Relaxed structures: P4/nmm AgLaOS(001) on P4/nmm LaSF(001)

1 cell of AgLaOS(001) on 1 of LaSF(001), with [010] along [100]; the film is strained by −0.3% and −0.3% in the plane and +0.5% along its normal. The learned potential PET-MAD placed the film on the substrate, for up to three pairs of terminations. DFT then relaxed up to 6 Å on each side of the interface, with the rest of the substrate held and the rest of the film rigid, and the same atoms of each slab alone.

The interface (4 Ag, 6 F, 10 La, 4 O and 10 S atoms), relaxed in r2SCAN+rVV10:
34
Lattice="4.0386 0 0 0 4.0386 0 0 0 51.2" pbc="T T F"
S 2.022 0.001 6.646
La 0.004 2.014 7.541
F 2.022 2.016 9.156
F 0.006 4.034 9.158
La 2.022 4.037 10.762
S 0 2.019 11.586
S 2.019 0 13.691
La 0 2.019 14.514
F 0 0 16.105
F 2.019 2.019 16.105
La 2.019 0 17.696
S 0 2.019 18.518
S 2.019 0 20.624
La 0 2.018 21.447
F 2.02 2.014 23.04
F 0.001 4.036 23.046
La 2.02 4.032 24.636
S 0.001 2.012 25.497
Ag 0.002 4.02 27.246
S 2.021 4.03 28.602
La 0.002 2.006 30.195
O 2.022 2.007 31.446
O 0.003 4.026 31.419
La 2.022 4.026 32.672
S 0.003 2.007 34.215
Ag 2.022 2.007 35.963
Ag 0.003 4.026 35.963
S 2.022 4.026 37.711
La 0.003 2.007 39.254
O 2.023 2.006 40.513
O 0.003 4.026 40.492
La 2.022 4.025 41.713
S 0.003 2.016 43.36
Ag 2.023 1.97 44.575

The strained slab of P4/nmm AgLaOS(001) alone (4 Ag, 4 La, 4 O and 4 S atoms), relaxed in r2SCAN+rVV10:
16
Lattice="4.0386 0 0 0 4.0386 0 0 0 30.24" pbc="T T F"
Ag 0.013 4.008 6.508
S 2.031 4.029 7.722
La 0.006 2.005 9.351
O 2.027 2.005 10.602
O 0.008 4.025 10.579
La 2.027 4.025 11.828
S 0.007 2.005 13.371
Ag 2.027 2.005 15.119
Ag 0.007 4.025 15.119
S 2.027 4.025 16.866
La 0.007 2.005 18.41
O 0.007 4.024 19.647
O 2.027 2.005 19.669
La 2.027 4.024 20.869
S 0.008 2.015 22.516
Ag 2.028 1.968 23.731
